Relaxed structures: P-3m1 MgAl2C2(10-11) on I-42d CuGaS2(101)

3 cells of MgAl2C2(10-11) on 2 of CuGaS2(101), with [11-2-3] along [11-1]; the film is strained by +0.1% and −4.6% in the plane and +2.3% along its normal. The learned potential PET-MAD placed the film on the substrate, for up to three pairs of terminations. DFT then relaxed up to 6 Å on each side of the interface, with the rest of the substrate held and the rest of the film rigid, and the same atoms of each slab alone.

The interface (42 Al, 42 C, 20 Cu, 20 Ga, 21 Mg and 40 S atoms), relaxed in r2SCAN+rVV10:
185
Lattice="-2.6528 5.8653 0 -7.9583 -5.8653 0 0 0 56" pbc="T T F"
S -9.284 -0.834 7.09
S -3.979 -0.834 7.09
S -6.692 -3.13 8.078
S -4.04 2.735 8.078
Ga -8.339 0.771 8.216
Ga -3.034 0.771 8.216
Ga -5.313 -1.472 8.77
Ga -2.661 4.394 8.77
S -6.557 0.371 9.499
S -1.252 0.371 9.499
Cu -7.859 -3.69 9.959
Cu -5.207 2.175 9.959
S -9.297 -1.992 10.6
S -3.992 -1.992 10.6
Cu -7.992 -0.219 11.181
Cu -2.686 -0.22 11.181
S -6.631 -4.296 11.793
S -3.979 1.569 11.793
Ga -5.306 -2.533 12.382
Ga -2.653 3.332 12.382
S -6.634 -0.767 12.974
S -1.329 -0.767 12.974
Ga -7.958 -4.866 13.565
Ga -5.306 0.999 13.565
S -6.632 2.767 14.159
S -1.326 2.767 14.159
Cu -7.958 -1.333 14.748
Cu -2.653 -1.333 14.748
S -9.282 0.433 15.34
S -3.977 0.433 15.34
Cu -5.306 -3.666 15.931
Cu -2.653 2.199 15.931
S -6.632 -1.901 16.52
S -3.979 3.964 16.52
Ga -5.306 -0.134 17.114
Ga -2.653 5.732 17.114
S -6.634 1.633 17.706
S -1.329 1.633 17.706
Ga -7.958 -2.466 18.297
Ga -5.306 3.399 18.297
S -9.285 -0.699 18.891
S -3.979 -0.699 18.891
Cu -7.958 1.066 19.48
Cu -2.653 1.066 19.48
S -6.629 -3.033 20.072
S -3.977 2.832 20.072
Cu -5.306 -1.267 20.663
Cu -2.653 4.599 20.663
S -6.632 0.499 21.252
S -1.326 0.499 21.252
Ga -7.958 -3.599 21.846
Ga -5.306 2.266 21.846
S -9.287 -1.833 22.438
S -3.982 -1.833 22.438
Ga -7.958 -0.067 23.029
Ga -2.653 -0.067 23.029
S -6.632 -4.165 23.623
S -3.979 1.701 23.623
Cu -5.306 -2.4 24.212
Cu -2.653 3.466 24.212
S -6.623 -0.645 24.798
S -1.297 -0.637 24.794
Cu -7.962 -4.722 25.414
Cu -5.324 1.13 25.388
S -6.64 2.904 25.948
S -1.34 2.913 25.989
Ga -2.616 -1.253 26.555
Ga -7.925 -1.234 26.585
S -9.206 0.573 27.129
S -3.875 0.571 27.051
Ga -5.268 -3.502 27.778
Ga -2.611 2.343 27.815
S -6.708 -1.834 28.447
Cu -5.509 0.041 28.376
Cu -0.247 0.086 28.43
S -4.038 4.046 28.433
S -6.5 1.809 29.409
S -1.483 1.524 29.562
Cu -2.822 -2.078 30.223
Cu -6.675 -0.108 30.531
Al -8.073 -3.741 31.524
Al -2.586 0.273 31.457
Al -5.322 -1.916 31.578
C -3.426 -1.534 32.041
C -6.177 -3.541 32.145
Mg -3.417 3.908 32.21
Mg -9.043 -0.025 32.282
C -0.78 0.4 32.252
Mg -6.125 1.922 32.262
C -6.4 -0.377 32.432
C -3.769 1.652 32.442
C -9.119 -2.268 32.504
Al -4.552 0.004 33.092
Al -7.314 -1.983 33.164
Al -1.964 1.941 33.224
Al -5.782 -3.842 34.097
Al -3.078 -1.88 34.095
Al -0.474 0.071 34.171
C -6.576 2.33 34.799
C -9.235 0.387 34.857
C -3.933 4.283 34.864
Mg -9.41 -1.929 34.977
C -4.271 -0.369 35.04
Mg -6.758 0.017 34.973
Mg -4.101 1.97 34.956
C -6.936 -2.283 35.112
C -1.644 1.619 35.165
Al -7.748 -3.942 35.813
Al -5.094 -2.005 35.782
Al -2.454 -0.054 35.812
Al -8.925 0.073 36.802
Al -6.269 2.029 36.791
Al -3.617 3.976 36.803
C -9.733 -1.581 37.508
C -7.081 0.374 37.508
C -4.428 2.329 37.508
Mg -7.266 -1.946 37.635
Mg -4.614 0.01 37.635
Mg -1.961 1.965 37.635
C -7.452 -4.264 37.764
C -4.799 -2.309 37.764
C -2.147 -0.354 37.764
Al -5.61 -3.963 38.469
Al -2.958 -2.008 38.469
Al -0.305 -0.053 38.469
Al -9.436 -1.902 39.463
Al -6.783 0.053 39.463
Al -4.131 2.008 39.463
C -7.596 -1.6 40.169
C -4.943 0.355 40.169
C -2.29 2.31 40.169
Mg -7.781 -3.92 40.297
Mg -5.129 -1.965 40.297
Mg -2.476 -0.009 40.297
C -7.967 1.583 40.426
C -5.314 3.538 40.426
C -2.662 5.493 40.426
Al -8.778 -0.072 41.131
Al -6.125 1.883 41.131
Al -3.473 3.838 41.131
Al -7.299 -1.921 42.125
Al -4.646 0.034 42.125
Al -1.993 1.989 42.125
C -8.111 -3.574 42.831
C -5.458 -1.619 42.831
C -2.805 0.336 42.831
Mg -5.644 -3.939 42.959
Mg -2.991 -1.984 42.959
Mg -0.338 -0.029 42.959
C -8.482 -0.392 43.088
C -5.829 1.563 43.088
C -3.177 3.519 43.088
Al -9.293 -2.046 43.793
Al -6.64 -0.091 43.793
Al -3.988 1.864 43.793
Al -7.817 -3.877 44.793
Al -5.165 -1.922 44.793
Al -2.512 0.033 44.793
C -5.969 -3.589 45.46
C -3.317 -1.634 45.46
C -0.664 0.321 45.46
Mg -8.807 -0.039 45.584
Mg -6.155 1.916 45.584
Mg -3.502 3.871 45.584
C -8.985 -2.351 45.755
C -6.332 -0.396 45.755
C -3.679 1.559 45.755
Al -7.155 -2.033 46.501
Al -4.502 -0.078 46.501
Al -1.849 1.877 46.501
Al -5.621 -3.948 47.389
Al -2.969 -1.993 47.389
Al -0.316 -0.038 47.389
C -9.147 0.334 48.155
C -6.494 2.289 48.155
C -3.841 4.245 48.155
Mg -9.394 -1.92 48.442
Mg -6.741 0.035 48.442
Mg -4.088 1.99 48.442
C -6.826 -2.34 48.478
C -4.173 -0.385 48.478
C -1.521 1.57 48.478
Al -7.599 -4.059 48.951
Al -4.946 -2.104 48.951
Al -2.293 -0.149 48.951

The strained slab of P-3m1 MgAl2C2(10-11) alone (42 Al, 42 C and 21 Mg atoms), relaxed in r2SCAN+rVV10:
105
Lattice="-2.6528 5.8653 0 -7.9583 -5.8653 0 0 0 30.72" pbc="T T F"
Al -7.967 -3.8 6.697
Al -5.314 -1.845 6.697
Al -2.661 0.11 6.697
C -6.084 -3.566 7.178
C -3.431 -1.611 7.178
Mg -8.804 -0.069 7.226
C -0.778 0.344 7.178
Mg -6.151 1.886 7.225
Mg -3.498 3.841 7.225
C -9.073 -2.325 7.498
C -6.42 -0.369 7.498
C -3.767 1.586 7.497
Al -7.286 -1.963 8.252
Al -4.633 -0.008 8.252
Al -1.981 1.947 8.252
Al -5.75 -3.873 9.16
Al -3.098 -1.918 9.16
Al -0.445 0.037 9.16
C -9.231 0.357 9.904
C -6.578 2.313 9.904
C -3.925 4.268 9.904
Mg -9.408 -1.954 10.073
Mg -6.756 0.001 10.073
Mg -4.103 1.956 10.073
C -6.935 -2.318 10.179
C -4.282 -0.362 10.179
C -1.629 1.592 10.179
Al -7.743 -3.983 10.859
Al -5.09 -2.028 10.859
Al -2.437 -0.073 10.859
Al -8.923 0.055 11.868
Al -6.27 2.011 11.868
Al -3.617 3.966 11.868
C -9.729 -1.602 12.568
C -7.076 0.353 12.568
C -4.424 2.308 12.568
Mg -7.262 -1.967 12.695
Mg -4.609 -0.012 12.695
Mg -1.957 1.943 12.695
C -7.448 -4.285 12.824
C -4.795 -2.33 12.824
C -2.142 -0.375 12.824
Al -5.606 -3.984 13.53
Al -2.953 -2.029 13.53
Al -0.301 -0.074 13.53
Al -9.432 -1.923 14.523
Al -6.779 0.032 14.523
Al -4.126 1.987 14.523
C -7.591 -1.621 15.229
C -4.939 0.334 15.229
C -2.286 2.289 15.229
Mg -7.777 -3.941 15.357
Mg -5.124 -1.986 15.357
Mg -2.472 -0.031 15.357
C -7.963 1.561 15.486
C -5.31 3.516 15.486
C -2.657 5.471 15.486
Al -8.774 -0.093 16.191
Al -6.121 1.862 16.191
Al -3.468 3.817 16.191
Al -7.294 -1.942 17.185
Al -4.641 0.013 17.185
Al -1.989 1.968 17.185
C -8.106 -3.596 17.892
C -5.454 -1.641 17.892
C -2.801 0.315 17.892
Mg -5.639 -3.96 18.019
Mg -2.987 -2.005 18.019
Mg -0.334 -0.05 18.019
C -8.478 -0.413 18.148
C -5.825 1.542 18.148
C -3.172 3.497 18.148
Al -9.289 -2.067 18.853
Al -6.636 -0.112 18.853
Al -3.983 1.843 18.853
Al -7.813 -3.898 19.853
Al -5.16 -1.943 19.853
Al -2.508 0.012 19.853
C -5.965 -3.61 20.52
C -3.312 -1.655 20.52
C -0.66 0.3 20.52
Mg -8.803 -0.06 20.644
Mg -6.15 1.895 20.644
Mg -3.498 3.85 20.644
C -8.98 -2.373 20.815
C -6.328 -0.418 20.815
C -3.675 1.538 20.815
Al -7.151 -2.055 21.561
Al -4.498 -0.099 21.561
Al -1.845 1.856 21.561
Al -5.617 -3.969 22.45
Al -2.964 -2.014 22.45
Al -0.311 -0.059 22.45
C -9.143 0.313 23.215
C -6.49 2.268 23.215
C -3.837 4.223 23.215
C -6.822 -2.362 23.538
Mg -9.389 -1.941 23.502
C -4.169 -0.406 23.538
Mg -6.737 0.014 23.502
C -1.516 1.549 23.538
Mg -4.084 1.969 23.502
Al -7.594 -4.081 24.011
Al -4.941 -2.126 24.011
Al -2.289 -0.171 24.011

The interface (42 Al, 42 C, 20 Cu, 20 Ga, 21 Mg and 40 S atoms), relaxed in r2SCAN+rVV10:
185
Lattice="-2.6528 5.8653 0 -7.9583 -5.8653 0 0 0 56" pbc="T T F"
S -6.952 1.563 6.982
S -1.647 1.563 6.982
Cu -8.031 -5.598 7.537
Cu -5.378 0.267 7.537
Cu -8.263 -3.011 8.189
Cu -5.611 2.854 8.189
S -9.19 -0.915 8.489
S -3.884 -0.915 8.489
Ga -7.873 0.956 8.94
Ga -2.568 0.956 8.94
S -6.598 -3.18 9.645
S -3.945 2.685 9.645
Ga -5.313 -1.379 10.235
Ga -2.66 4.486 10.235
S -6.64 0.38 10.819
S -1.335 0.38 10.819
Cu -7.958 -3.727 11.396
Cu -5.305 2.138 11.396
S -9.282 -1.967 11.996
S -3.977 -1.967 11.996
Cu -7.958 -0.2 12.587
Cu -2.653 -0.2 12.587
S -6.632 -4.301 13.177
S -3.979 1.565 13.177
Ga -5.306 -2.533 13.77
Ga -2.653 3.332 13.77
S -6.634 -0.767 14.362
S -1.329 -0.767 14.362
Ga -7.958 -4.866 14.953
Ga -5.306 0.999 14.953
S -6.632 2.767 15.547
S -1.326 2.767 15.547
Cu -7.958 -1.333 16.136
Cu -2.653 -1.333 16.136
S -9.282 0.433 16.728
S -3.977 0.433 16.728
Cu -5.306 -3.666 17.319
Cu -2.653 2.199 17.319
S -6.632 -1.901 17.908
S -3.979 3.964 17.908
Ga -5.306 -0.134 18.502
Ga -2.653 5.732 18.502
S -6.634 1.633 19.094
S -1.329 1.633 19.094
Ga -7.958 -2.466 19.685
Ga -5.306 3.399 19.685
S -9.285 -0.699 20.279
S -3.979 -0.699 20.279
Cu -7.958 1.066 20.868
Cu -2.653 1.066 20.868
S -6.629 -3.033 21.459
S -3.977 2.832 21.459
Cu -5.306 -1.267 22.051
Cu -2.653 4.599 22.051
S -6.632 0.499 22.64
S -1.326 0.499 22.64
Ga -7.958 -3.599 23.234
Ga -5.306 2.266 23.234
S -9.287 -1.833 23.826
S -3.982 -1.833 23.826
Ga -7.942 -0.078 24.39
Ga -2.646 -0.06 24.429
S -6.612 -4.179 25
S -4.003 1.667 25.035
Cu -2.745 3.491 25.546
Cu -5.272 -2.429 25.675
S -6.625 -0.617 26.164
S -1.33 -0.586 26.206
Cu -7.908 -4.687 26.833
Cu -5.127 0.97 26.96
S -1.371 2.902 27.247
S -6.415 2.839 27.287
Ga -8.135 -1.146 27.811
Ga -2.565 -1.168 28.078
Ga -5.674 -3.4 28.307
S -9.36 0.555 28.695
S -3.878 0.517 28.847
S -6.499 -1.613 29.326
Ga -2.318 2.324 29.315
S -3.816 4.08 29.672
Al -3.999 -0.024 31.489
Al -6.659 -2.028 31.594
Al -1.325 1.893 31.552
Mg -4.76 3.665 32.001
Mg -10.067 -0.254 32.123
C -4.762 -1.746 32.194
C -7.425 -3.725 32.251
C -2.168 0.236 32.255
Mg -7.462 1.707 32.256
C -5.096 1.424 32.511
C -7.741 -0.545 32.569
C -2.453 3.415 32.652
Al -5.9 -0.223 33.23
Al -8.578 -2.184 33.279
Al -3.283 1.739 33.254
Al -4.367 -2.106 34.14
Al -1.743 -0.193 34.14
Al -7.056 -4.088 34.176
C -7.898 -5.7 34.948
C -5.22 -3.741 34.918
C -2.579 -1.787 34.959
Mg -8.023 -0.2 35.016
Mg -5.389 1.76 35.035
Mg -2.748 3.71 35.037
C -8.238 -2.515 35.232
C -5.584 -0.554 35.197
C -2.958 1.411 35.227
Al -6.382 -2.223 35.877
Al -3.74 -0.272 35.885
Al -1.103 1.68 35.886
Al -10.209 -0.161 36.88
Al -7.556 1.796 36.875
Al -4.904 3.75 36.886
C -8.37 0.145 37.599
C -5.718 2.1 37.599
C -3.065 4.056 37.599
Mg -8.556 -2.174 37.727
Mg -5.903 -0.219 37.727
Mg -3.251 1.736 37.727
C -6.089 -2.537 37.855
C -3.436 -0.582 37.855
C -0.784 1.373 37.855
Al -6.9 -4.192 38.561
Al -4.247 -2.237 38.561
Al -1.595 -0.281 38.561
Al -8.073 -0.176 39.555
Al -5.42 1.779 39.555
Al -2.768 3.735 39.555
C -8.885 -1.829 40.261
C -6.233 0.126 40.261
C -3.58 2.081 40.261
Mg -6.418 -2.193 40.389
Mg -3.765 -0.238 40.389
Mg -1.113 1.717 40.389
C -6.604 -4.512 40.517
C -3.951 -2.557 40.517
C -1.298 -0.601 40.517
Al -10.068 -0.301 41.223
Al -7.415 1.655 41.223
Al -4.762 3.61 41.223
Al -8.588 -2.15 42.217
Al -5.935 -0.195 42.217
Al -3.283 1.76 42.217
C -6.748 -1.848 42.923
C -4.095 0.107 42.923
C -1.442 2.062 42.923
Mg -6.933 -4.168 43.051
Mg -4.28 -2.213 43.051
Mg -1.628 -0.257 43.051
C -9.772 -0.621 43.179
C -7.119 1.335 43.179
C -4.466 3.29 43.179
Al -7.93 -0.32 43.885
Al -5.277 1.635 43.885
Al -2.625 3.591 43.885
Al -6.454 -2.151 44.885
Al -3.802 -0.195 44.885
Al -1.149 1.76 44.885
C -7.259 -3.818 45.551
C -4.606 -1.863 45.551
C -1.954 0.092 45.551
Mg -10.097 -0.268 45.675
Mg -7.444 1.687 45.675
Mg -4.792 3.643 45.675
C -7.621 -0.625 45.846
C -4.969 1.33 45.846
C -2.316 3.285 45.846
Al -8.444 -2.262 46.592
Al -5.792 -0.307 46.592
Al -3.139 1.648 46.592
Al -6.911 -4.177 47.481
Al -4.258 -2.221 47.481
Al -1.605 -0.266 47.481
C -10.437 0.106 48.247
C -7.784 2.061 48.247
C -5.131 4.016 48.247
Mg -8.03 -0.194 48.533
Mg -5.378 1.762 48.533
Mg -2.725 3.717 48.533
C -8.116 -2.569 48.569
C -5.463 -0.614 48.569
C -2.81 1.341 48.569
Al -6.236 -2.333 49.042
Al -3.583 -0.378 49.042
Al -0.93 1.577 49.042
